Relaxed surfaces of Zr3TiPt2N (Fd-3m)

Miller indices refer to the conventional cell with roughly a = 12.3 Å. A slab's termination, or an adsorbate's site, needn't be the most stable one. Unless it was free, the lattice is the bulk crystal's, which may come from another functional.

A (111) slab (8 N, 16 Pt, 8 Ti and 24 Zr atoms), relaxed in r2SCAN with the first 21 atoms held:
56
Lattice="8.6749 0 0 -4.3375 7.5127 0 0 0 28.1609" pbc="T T F"
Zr 2.169 1.898 11.47
Zr 0.56 4.685 11.47
Zr 3.778 4.685 11.47
Pt -2.169 4.478 13.067
Pt -3.712 7.152 13.067
Pt -0.625 7.152 13.067
Zr -0.56 2.181 13.241
Zr 4.897 2.181 13.241
Zr 2.169 6.907 13.241
Pt 2.169 3.756 13.578
Ti 2.169 1.252 14.583
N 6.506 1.252 14.583
Ti 0 5.008 14.583
Ti 4.337 5.008 14.583
Pt -2.169 6.261 15.588
Zr 4.897 0.323 15.925
Zr 8.115 0.323 15.925
Zr 6.506 3.11 15.925
Pt 0.625 2.865 16.099
Pt 3.712 2.865 16.099
Pt 2.169 5.539 16.099
Ti -2.169 3.794 7.703
Ti -4.305 7.494 7.703
Ti -0.032 7.494 7.703
N 2.169 3.756 7.875
Pt 6.506 1.252 8.277
Zr 0.58 2.839 8.783
Zr 3.757 2.839 8.783
Zr 2.169 5.591 8.783
Pt 2.169 0.53 9.025
Pt -0.625 5.369 9.025
Pt 4.963 5.369 9.025
Zr 4.917 0.335 10.595
Zr 8.095 0.335 10.595
Zr 6.506 3.087 10.595
N 0.002 2.505 11.022
N 4.336 2.505 11.022
N 2.169 6.259 11.022
Ti -2.169 6.261 11.063
Zr 2.169 0.602 17.666
Zr -0.563 5.334 17.666
Zr 4.901 5.334 17.666
Ti 2.169 3.756 18.049
N -2.169 3.766 18.149
N -4.329 7.508 18.149
N -0.008 7.508 18.149
Zr -0.528 2.2 18.594
Zr 4.865 2.2 18.594
Zr 2.169 6.87 18.594
Pt 2.169 2.03 19.95
Pt 0.674 4.619 19.95
Pt 3.663 4.619 19.95
Zr -2.169 4.344 20.263
Zr -3.829 7.219 20.263
Zr -0.509 7.219 20.263
Pt 6.506 1.252 20.549

A (111) slab (8 N, 16 Pt, 8 Ti and 24 Zr atoms), relaxed in r2SCAN with the first 21 atoms held:
56
Lattice="8.6749 0 0 -4.3375 7.5127 0 0 0 27.5687" pbc="T T F"
Zr 4.897 0.323 12.129
Zr 8.115 0.323 12.129
Zr 6.506 3.11 12.129
N 0 2.504 12.557
N 4.337 2.504 12.557
Ti -2.169 6.261 12.557
N 2.169 6.261 12.557
Zr 2.169 1.898 12.986
Zr 0.56 4.685 12.986
Zr 3.778 4.685 12.986
Pt -2.169 4.478 14.583
Pt -3.712 7.152 14.583
Pt -0.625 7.152 14.583
Zr -0.56 2.181 14.756
Zr 4.897 2.181 14.756
Zr 2.169 6.907 14.756
Pt 2.169 3.756 15.093
Ti 2.169 1.252 16.099
N 6.506 1.252 16.099
Ti 0 5.008 16.099
Ti 4.337 5.008 16.099
Zr 2.169 1.893 7.618
Zr 0.555 4.688 7.618
Zr 3.782 4.688 7.618
Pt -0.58 2.169 7.761
Pt 4.918 2.169 7.761
Pt 2.169 6.931 7.761
Pt -2.169 6.261 8.323
N 2.169 3.756 8.93
Ti -2.169 3.786 9.008
Ti -4.312 7.498 9.008
Ti -0.025 7.498 9.008
Pt 6.506 1.252 10.093
Zr 0.552 2.823 10.316
Zr 3.785 2.823 10.316
Zr 2.169 5.623 10.316
Pt 2.169 0.546 10.527
Pt -0.611 5.361 10.527
Pt 4.949 5.361 10.527
Pt -2.169 6.261 17.134
Zr 4.863 0.303 17.386
Zr 8.149 0.303 17.386
Zr 6.506 3.149 17.386
Pt 0.607 2.855 17.622
Pt 3.73 2.855 17.622
Pt 2.169 5.559 17.622
Zr 2.169 0.573 19.248
Zr -0.588 5.348 19.248
Zr 4.925 5.348 19.248
Ti 2.169 3.756 19.527
N -2.169 3.771 19.675
N -4.325 7.506 19.675
N -0.012 7.506 19.675
Zr -0.6 2.158 19.977
Zr 4.938 2.158 19.977
Zr 2.169 6.954 19.977

A (100) slab (8 N, 16 Pt, 8 Ti and 24 Zr atoms), relaxed in r2SCAN with the first 21 atoms held:
56
Lattice="8.6749 0 0 0 8.6749 0 0 0 26.477" pbc="T T F"
N 2.169 2.169 11.309
Ti 6.506 2.169 11.309
N 2.169 6.506 11.309
Ti 6.506 6.506 11.309
Pt 4.962 0 11.751
Pt 8.05 0 11.751
Zr 2.169 0 12.052
Zr 0.56 2.728 12.843
Zr 3.778 2.728 12.843
Zr 0.56 5.947 12.843
Zr 3.778 5.947 12.843
Zr 6.506 4.337 13.634
Pt 6.506 1.544 13.934
Pt 6.506 7.131 13.934
Ti 0 0 14.376
Ti 4.337 0 14.376
N 0 4.337 14.376
N 4.337 4.337 14.376
Pt 2.169 1.544 14.818
Pt 2.169 7.131 14.818
Zr 2.169 4.337 15.119
Zr 2.169 0 7.654
Pt 2.169 2.954 8.035
Pt 2.169 5.721 8.035
Ti 4.483 4.337 8.214
Ti 8.529 4.337 8.214
N 0.108 0 8.407
N 4.23 0 8.407
Zr 6.506 0 8.69
Pt 6.506 2.868 8.909
Pt 6.506 5.807 8.909
Zr 0.503 1.627 9.72
Zr 3.835 1.627 9.72
Zr 0.503 7.048 9.72
Zr 3.835 7.048 9.72
Zr 2.169 4.337 10.553
Pt 4.895 4.337 10.834
Pt 8.118 4.337 10.834
Zr 4.895 2.726 15.894
Zr 8.117 2.726 15.894
Zr 4.895 5.949 15.894
Zr 8.117 5.949 15.894
Zr 6.506 0 16.647
Pt 0.657 0 17.133
Pt 3.68 0 17.133
N 6.506 2.147 17.384
Ti 2.169 2.202 17.425
Ti 2.169 6.473 17.425
N 6.506 6.528 17.384
Pt 0.662 4.337 17.887
Pt 3.675 4.337 17.887
Zr 6.506 4.337 18.091
Zr 4.952 1.736 18.844
Zr 8.06 1.736 18.844
Zr 4.952 6.939 18.844
Zr 8.06 6.939 18.844

A (110) slab (12 N, 24 Pt, 12 Ti and 36 Zr atoms), relaxed in r2SCAN with the first 28 atoms held:
84
Lattice="8.6749 0 0 0 12.2682 0 0 0 26.4687" pbc="T T F"
Pt 2.169 5.692 11.837
Pt 6.506 6.576 11.837
Zr 4.897 1.534 11.903
Zr 8.115 1.534 11.903
Zr 0.56 10.735 11.903
Zr 3.778 10.735 11.903
Ti 2.169 3.067 12.462
N 6.506 3.067 12.462
N 2.169 9.201 12.462
Ti 6.506 9.201 12.462
Zr 4.897 4.601 13.022
Zr 8.115 4.601 13.022
Zr 0.56 7.668 13.022
Zr 3.778 7.668 13.022
Pt 2.169 0.442 13.088
Pt 6.506 11.826 13.088
Ti 0 0 14.631
Ti 4.337 0 14.631
Zr 6.506 2.325 14.631
Pt 0.625 2.625 14.631
Pt 3.712 2.625 14.631
Zr 2.169 5.392 14.631
N 0 6.134 14.631
N 4.337 6.134 14.631
Zr 6.506 6.876 14.631
Pt 4.962 9.643 14.631
Pt 8.05 9.643 14.631
Zr 2.169 9.943 14.631
Pt 2.169 0.701 7.655
Zr 4.874 4.516 7.734
Zr 8.138 4.516 7.734
Zr 0.537 7.752 7.734
Zr 3.801 7.752 7.734
Pt 6.506 11.567 7.655
N 6.506 3.078 8.103
N 2.169 9.19 8.103
Ti 2.169 3.153 8.192
Ti 6.506 9.115 8.192
Pt 2.169 5.713 8.497
Pt 6.506 6.555 8.497
Zr 4.919 1.523 8.638
Zr 8.093 1.523 8.638
Zr 0.582 10.745 8.638
Zr 3.755 10.745 8.638
Ti 0 6.134 10.248
Ti 4.337 6.134 10.248
N 0 0 10.287
N 4.337 0 10.287
Zr 2.169 0.741 10.302
Zr 6.506 3.846 10.315
Zr 2.169 8.422 10.315
Zr 6.506 11.527 10.302
Pt 0.669 3.512 10.354
Pt 3.669 3.512 10.354
Pt 5.006 8.756 10.354
Pt 8.006 8.756 10.354
Pt 2.169 0.491 16.056
Pt 6.506 11.777 16.056
Zr 4.88 4.602 16.245
Zr 8.133 4.602 16.245
Zr 0.542 7.667 16.245
Zr 3.795 7.667 16.245
Ti 2.169 3.04 16.81
N 6.506 3.086 16.798
N 2.169 9.182 16.798
Ti 6.506 9.228 16.81
Zr 4.897 1.514 17.408
Zr 8.115 1.514 17.408
Zr 0.56 10.755 17.408
Zr 3.777 10.755 17.408
Pt 2.169 5.76 17.486
Pt 6.506 6.508 17.486
N 0 0 18.768
N 4.337 0 18.768
Pt 0.569 3.583 18.763
Pt 3.769 3.583 18.763
Ti 0 6.134 18.849
Ti 4.337 6.134 18.849
Pt 4.906 8.685 18.763
Pt 8.106 8.685 18.763
Zr 2.169 0.756 18.921
Zr 6.506 3.707 18.881
Zr 2.169 8.561 18.881
Zr 6.506 11.512 18.921

A (311) slab (12 N, 24 Pt, 12 Ti and 36 Zr atoms), relaxed in r2SCAN with the first 34 atoms held:
84
Lattice="8.6749 0 0 -4.3375 14.3858 0 0 0 26.0065" pbc="T T F"
Pt 2.169 1.208 11.108
Zr 6.506 4.24 11.229
Zr 0.56 6.033 11.199
Zr 3.778 6.033 11.199
Pt -0.625 8.966 11.375
Pt 4.962 8.966 11.375
Zr 2.169 8.838 11.647
N 0 3.923 11.9
N 4.337 3.923 11.9
Ti -2.169 11.116 11.9
N 2.169 11.116 11.9
Zr 2.169 13.394 12.153
Pt -3.712 13.266 12.425
Pt -0.625 13.266 12.425
Zr 4.897 1.814 12.601
Zr 8.115 1.814 12.601
Zr 2.169 3.607 12.571
Pt 6.506 6.639 12.691
Pt 2.169 6.262 13.491
Zr 0.56 10.968 13.526
Zr 3.778 10.968 13.526
Ti 2.169 0.654 13.749
N 6.506 0.654 13.749
Ti 0 7.847 13.749
Ti 4.337 7.847 13.749
Zr -0.56 4.725 13.973
Zr 4.897 4.725 13.973
Pt -2.169 9.432 14.008
Pt 2.169 9.055 14.807
Zr -2.169 12.087 14.928
Zr 0.56 13.88 14.898
Zr 3.778 13.88 14.898
Pt 0.625 2.427 15.074
Pt 3.712 2.427 15.074
Zr -0.317 12.579 7.685
Zr 4.655 12.579 7.685
Zr 2.169 10.592 7.76
Zr 2.169 1.272 7.892
Pt 4.913 0.979 7.955
Pt 8.099 0.979 7.955
Ti 6.506 3.168 8.186
N -0.033 10.442 8.176
N 4.371 10.442 8.176
N 2.169 3.278 8.382
Zr 2.169 5.422 8.514
Zr -2.169 10.15 8.805
Pt -0.73 5.413 8.891
Pt 5.067 5.413 8.891
Zr 0.541 8.326 8.89
Zr 3.797 8.326 8.89
Pt 2.169 13.154 8.952
Pt -2.169 12.771 9.624
Zr 0.498 3.104 9.785
Zr 3.84 3.104 9.785
Ti -2.169 7.3 9.942
N 2.169 7.172 10.006
Ti -4.272 14.384 10.116
Ti -0.065 14.384 10.116
Pt 6.506 1.571 10.309
Zr 0.529 11.264 10.35
Zr 3.809 11.264 10.35
Zr 6.506 2.29 15.35
Ti 2.169 4.609 15.594
N 6.506 4.561 15.624
N -0.007 11.78 15.608
N 4.344 11.78 15.608
Pt 0.642 6.733 16.046
Pt 3.695 6.733 16.046
Zr 6.506 6.894 16.022
Zr 2.169 11.39 16.225
Zr -0.568 9.621 16.397
Zr 4.906 9.621 16.397
Pt -2.169 14.355 16.626
N -2.169 8.629 17.127
Zr -0.501 4.447 17.183
Zr 4.838 4.447 17.183
Ti 2.169 8.382 17.249
Pt 2.169 14.047 17.22
Ti 0.056 1.301 17.368
Ti 4.281 1.301 17.368
Pt 2.169 2.852 17.364
Zr -0.328 12.604 17.554
Zr 4.666 12.604 17.554
Pt 6.506 2.466 18.086

A (331) slab (16 N, 32 Pt, 16 Ti and 48 Zr atoms), relaxed in r2SCAN with the first 46 atoms held:
112
Lattice="8.6749 0 0 4.3375 18.9066 0 0 0 26.4284" pbc="T T F"
Pt 0.625 2.555 11.12
Pt 3.712 2.555 11.12
Zr 6.506 2.263 11.188
Zr 4.897 14.06 11.211
Zr 8.115 14.06 11.211
Zr 3.778 7.832 11.529
Zr 9.234 7.832 11.529
Ti 0 0 11.722
Ti 4.337 0 11.722
N 2.169 9.453 11.722
Ti 6.506 9.453 11.722
Zr 3.778 11.074 11.915
Zr 9.234 11.074 11.915
Zr 4.897 4.847 12.233
Zr 8.115 4.847 12.233
Pt 9.3 16.352 12.324
Pt 12.387 16.352 12.324
Zr 6.506 16.644 12.255
Pt 6.506 7.042 12.932
Zr 10.844 13.659 12.959
Pt 2.169 0.784 13.123
Ti 2.169 3.483 13.129
N 6.506 3.483 13.129
Pt 2.169 6.181 13.135
N 4.337 12.936 13.129
N 8.675 12.936 13.129
Zr 6.506 12.214 13.299
Pt 10.844 18.831 13.326
Pt 4.962 9.521 13.934
Pt 8.05 9.521 13.934
Zr 4.897 2.119 14.025
Zr 8.115 2.119 14.025
Zr 2.169 9.228 14.003
Zr 4.897 14.798 14.344
Zr 8.115 14.798 14.344
Ti 4.337 6.966 14.536
Ti 8.675 6.966 14.536
N 6.506 16.419 14.536
Ti 10.844 16.419 14.536
Zr 4.897 18.04 14.729
Zr 8.115 18.04 14.729
Zr 3.778 11.813 15.047
Zr 9.234 11.813 15.047
Pt 3.712 4.411 15.139
Pt 9.3 4.411 15.139
Zr 6.506 4.703 15.07
Pt 2.169 4.75 7.899
N 2.169 8.261 7.852
Zr 3.746 7.132 8.418
Zr 9.266 7.132 8.418
Zr 6.506 14.376 8.392
Pt 3.843 14.42 8.655
Pt 9.17 14.42 8.655
Zr 4.881 1.033 8.841
Zr 8.132 1.033 8.841
N 6.506 2.514 8.834
Ti 2.169 2.506 8.919
Ti 4.424 11.913 9.013
Ti 8.588 11.913 9.013
Zr 4.915 4.132 9.073
Zr 8.098 4.132 9.073
Zr 10.844 9.669 9.41
Zr 4.881 16.827 9.496
Zr 8.132 16.827 9.496
Pt 4.98 9.372 9.626
Pt 8.033 9.372 9.626
Pt 2.169 0.113 9.905
Zr 6.506 6.732 10.139
Pt 10.844 18.187 10.09
Pt 10.844 12.611 10.186
N 4.357 5.969 10.299
N 8.655 5.969 10.299
N 6.506 15.47 10.307
Ti 10.844 15.557 10.302
Zr 2.169 5.251 10.502
Pt 6.506 11.842 10.459
Zr 2.169 1.73 15.74
Pt 10.844 13.975 15.66
Pt 6.506 7.683 15.924
Ti 6.506 10.373 15.9
N 4.333 0.995 15.95
N 8.679 0.995 15.95
N 10.844 10.463 15.984
Pt 6.506 13.183 15.952
Zr 6.506 0.266 16.113
Pt 2.169 6.78 16.101
Zr 6.506 16.232 16.779
Pt 3.781 16.474 16.814
Pt 9.232 16.474 16.814
Zr 3.802 9.075 16.867
Zr 9.21 9.075 16.867
Zr 4.942 2.842 17.222
Zr 8.07 2.842 17.222
Ti 4.374 13.898 17.307
Ti 8.638 13.898 17.307
N 6.506 4.423 17.399
Ti 2.169 4.47 17.359
Zr 4.896 6.044 17.487
Zr 8.117 6.044 17.487
Pt 4.987 11.357 17.684
Pt 8.026 11.357 17.684
Zr 4.824 18.842 17.846
Zr 8.189 18.842 17.846
Zr 10.844 11.679 17.875
Pt 10.844 14.537 18.316
Pt 2.169 2.077 18.377
Zr 6.506 8.625 18.53
N 4.399 7.781 18.589
N 8.613 7.781 18.589
Pt 6.506 0.654 18.708
Zr 2.169 7.291 18.736
Ti 10.844 17.078 18.683

A (211) slab (20 N, 40 Pt, 20 Ti and 60 Zr atoms), relaxed in r2SCAN with the first 52 atoms held:
140
Lattice="8.6749 0 0 0 21.2492 0 0 0 27.5212" pbc="T T F"
Zr 4.897 1.342 11.579
Zr 8.115 1.342 11.579
Pt 4.962 8.599 11.617
Pt 8.05 8.599 11.617
Zr 4.897 17.279 11.579
Zr 8.115 17.279 11.579
Pt 2.169 15.682 11.787
Zr 2.169 3.113 11.862
Zr 2.169 8.425 11.862
Ti 2.169 0 12.508
N 6.506 0 12.508
Pt 6.506 6.078 12.508
N 2.169 10.625 12.508
Ti 6.506 10.625 12.508
Pt 6.506 15.171 12.508
Pt 2.169 5.567 13.23
Zr 2.169 12.824 13.155
Zr 2.169 18.136 13.155
Zr 4.897 3.97 13.438
Zr 8.115 3.97 13.438
Pt 4.962 12.651 13.4
Pt 8.05 12.651 13.4
Zr 4.897 19.907 13.438
Zr 8.115 19.907 13.438
Ti 0 7.083 13.761
Ti 4.337 7.083 13.761
N 0 17.708 13.761
N 4.337 17.708 13.761
Pt 0.625 1.516 14.121
Pt 3.712 1.516 14.121
Zr 0.56 10.196 14.084
Zr 3.778 10.196 14.084
Zr 0.56 15.508 14.084
Zr 3.778 15.508 14.084
Pt 6.506 8.599 14.291
Zr 6.506 1.342 14.367
Zr 6.506 17.279 14.367
Ti 2.169 3.542 15.013
N 6.506 3.542 15.013
Pt 2.169 8.088 15.013
N 2.169 14.166 15.013
Ti 6.506 14.166 15.013
Pt 2.169 20.244 15.013
Zr 6.506 5.741 15.659
Zr 6.506 11.053 15.659
Pt 6.506 19.734 15.734
Pt 0.625 5.567 15.904
Pt 3.712 5.567 15.904
Zr 0.56 12.824 15.942
Zr 3.778 12.824 15.942
Zr 0.56 18.136 15.942
Zr 3.778 18.136 15.942
Ti 6.506 3.654 7.635
N 2.169 3.74 7.874
Pt 6.506 20.155 7.884
Zr 2.169 5.717 8.175
Zr 2.169 10.897 8.367
Zr 4.84 18.081 8.448
Zr 8.172 18.081 8.448
Pt 5.027 5.597 8.566
Pt 7.986 5.597 8.566
Zr 4.687 12.831 8.572
Zr 8.325 12.831 8.572
Pt 2.169 19.689 8.602
N 4.375 10.636 8.73
N 8.638 10.636 8.73
Ti 0.025 21.228 8.808
Ti 4.312 21.228 8.808
Zr 0.579 3.121 9.045
Zr 3.758 3.121 9.045
Pt 6.506 1.593 9.12
Zr 0.534 8.441 9.071
Zr 3.803 8.441 9.071
Zr 6.506 10.238 9.297
Pt 0.549 15.617 9.302
Pt 3.789 15.617 9.302
Zr 6.506 15.49 9.372
Ti 6.506 7.223 9.901
Pt 2.169 0.996 9.989
N 2.169 7.126 9.999
Pt 2.169 13.261 9.971
Ti 2.169 17.664 10.025
N 6.506 17.692 9.961
Pt 6.506 12.625 10.609
Zr 6.506 19.913 10.633
Zr 6.506 3.991 10.655
Zr 0.557 5.759 10.946
Zr 3.78 5.759 10.946
Pt 0.582 19.729 10.918
Pt 3.755 19.729 10.918
Zr 0.533 11.054 11.006
Zr 3.805 11.054 11.006
N 4.34 3.54 11.249
N 8.672 3.54 11.249
Ti 4.373 14.138 11.304
Ti 8.64 14.138 11.304
Ti 0.029 0.016 16.258
Ti 4.308 0.016 16.258
N 0 10.609 16.281
N 4.338 10.609 16.281
Zr 4.877 8.394 16.538
Zr 8.136 8.394 16.538
Zr 4.87 3.11 16.551
Zr 8.143 3.11 16.551
Pt 4.927 15.666 16.605
Pt 8.086 15.666 16.605
Pt 2.169 1.54 16.655
Zr 2.169 10.178 16.933
Zr 2.169 15.497 16.887
Pt 6.506 1.039 17.42
N 6.506 7.085 17.498
Ti 6.506 17.744 17.498
Ti 2.169 6.895 17.564
Pt 6.506 13.07 17.641
N 2.169 17.701 17.551
Zr 2.169 3.963 18.241
Pt 2.169 12.713 18.21
Pt 4.95 19.762 18.305
Pt 8.063 19.762 18.305
Zr 4.811 11.023 18.404
Zr 8.202 11.023 18.404
Zr 2.169 19.971 18.415
Zr 4.909 5.705 18.46
Zr 8.103 5.705 18.46
Ti 4.391 14.172 18.72
Ti 8.621 14.172 18.72
N 4.341 3.582 18.809
N 8.672 3.582 18.809
Pt 0.705 8.501 18.927
Pt 3.632 8.501 18.927
Pt 6.506 15.702 18.914
Zr 0.498 17.32 19.048
Zr 3.839 17.32 19.048
Zr 0.539 1.381 19.085
Zr 3.798 1.381 19.085
Zr 6.506 8.409 19.237
Zr 6.506 3.123 19.292
Pt 2.169 15.246 19.636
Ti 6.506 0.006 19.703
N 2.169 0.338 19.728

A (210) slab (16 N, 32 Pt, 16 Ti and 48 Zr atoms), relaxed in r2SCAN with the first 41 atoms held:
112
Lattice="12.2682 0 0 -6.1341 13.7163 0 0 0 25.8802" pbc="T T F"
Ti 0 4.115 10.929
N 6.134 4.115 10.929
Ti -3.067 10.973 10.929
N 3.067 10.973 10.929
Zr 1.534 12.677 10.951
Pt 9.643 3.522 11.127
Zr 7.668 8.208 11.261
Pt 6.576 11.171 11.522
Zr 2.325 2.057 11.615
Zr 6.876 2.057 11.615
Pt 0.442 6.661 11.708
Zr 1.534 9.623 11.969
Pt 9.643 0.593 12.103
Ti 0 0 12.301
N 6.134 0 12.301
Zr 7.668 5.155 12.279
N -3.067 6.858 12.301
Ti 3.067 6.858 12.301
Zr -1.534 8.562 12.323
Pt -3.509 13.123 12.498
Zr 4.601 4.093 12.633
Pt 5.692 7.056 12.894
Zr -0.742 11.659 12.987
Zr 3.809 11.659 12.987
Pt -0.442 2.546 13.079
Zr -1.534 5.508 13.34
Pt -3.509 10.194 13.475
Zr 4.601 1.04 13.65
N 3.067 2.743 13.672
Ti 9.201 2.743 13.672
Zr 1.534 4.447 13.694
N 0 9.601 13.672
Ti 6.134 9.601 13.672
Pt 3.509 9.008 13.87
Zr 1.534 13.694 14.004
Pt 6.576 2.941 14.265
Zr 0.742 7.544 14.358
Zr 8.459 7.544 14.358
Pt 6.576 12.147 14.451
Zr 1.534 1.394 14.712
Pt 3.509 6.079 14.846
Zr 11.317 0.279 7.606
Zr 3.788 0.714 7.674
Pt 5.466 5.546 7.728
Zr 4.816 8.169 7.957
Zr -1.544 4.079 8.208
Ti 3.019 5.441 8.261
N 9.109 5.382 8.315
Zr 7.819 7.117 8.292
Ti 0.023 12.364 8.289
Pt 2.574 13.012 8.254
N 6.151 12.382 8.362
Zr 1.481 2.718 8.604
Pt -2.55 11.916 8.571
Zr 6.908 10.394 8.77
Pt 6.531 1.133 9.005
Pt 0.558 5.582 8.998
Zr 2.352 10.338 8.974
Zr 7.607 4.089 9.175
Ti 9.178 1.494 9.529
Ti 0.018 8.198 9.54
Pt -2.615 8.89 9.465
Zr -4.607 13.374 9.54
N 3.061 1.389 9.569
Zr 4.596 3.071 9.567
Pt 2.632 7.657 9.575
N 6.2 8.242 9.555
Pt -0.475 1.573 10.009
Zr 4.597 12.299 9.96
Zr -2.288 6.187 10.249
Pt -0.437 10.696 10.233
Zr 5.408 6.162 10.283
Zr 4.601 0 10.625
Pt 2.679 4.738 10.756
Zr 4.65 9.267 10.914
N -0.006 5.511 15.03
Ti 6.12 5.546 15.019
Zr 1.549 10.605 15.039
Ti -3.06 12.334 14.961
Zr 10.799 0.304 15.081
N 3.081 12.357 15.06
Pt 8.817 4.869 15.183
Zr -1.567 9.58 15.459
Zr 3.843 3.416 15.71
Zr -0.741 3.469 15.676
Pt -0.324 12.636 15.748
Pt 5.718 8.042 15.891
Zr 4.654 10.963 16.279
N 0.059 1.419 16.411
Ti 6.14 1.456 16.425
Pt 8.767 1.975 16.371
N -3.108 8.122 16.441
Ti 3.167 8.093 16.422
Pt 3.524 0.732 16.5
Zr -1.513 6.593 16.481
Zr 7.692 9.967 16.542
Zr 1.478 5.532 16.785
Pt 0.572 8.414 16.896
Pt 6.675 4.059 16.968
Zr 2.321 13.02 16.966
Zr -5.279 13.021 17.216
Zr 7.694 6.826 17.262
Pt -2.55 11.7 17.256
N 6.302 11.145 17.475
N 2.976 4.233 17.648
Zr 1.677 2.514 17.663
Ti 9.153 4.201 17.679
Zr 4.559 5.518 17.742
Pt 2.385 10.435 17.682
Ti -0.123 10.914 17.673
Zr 10.95 1.503 18.016
Pt -0.684 4.156 18.227
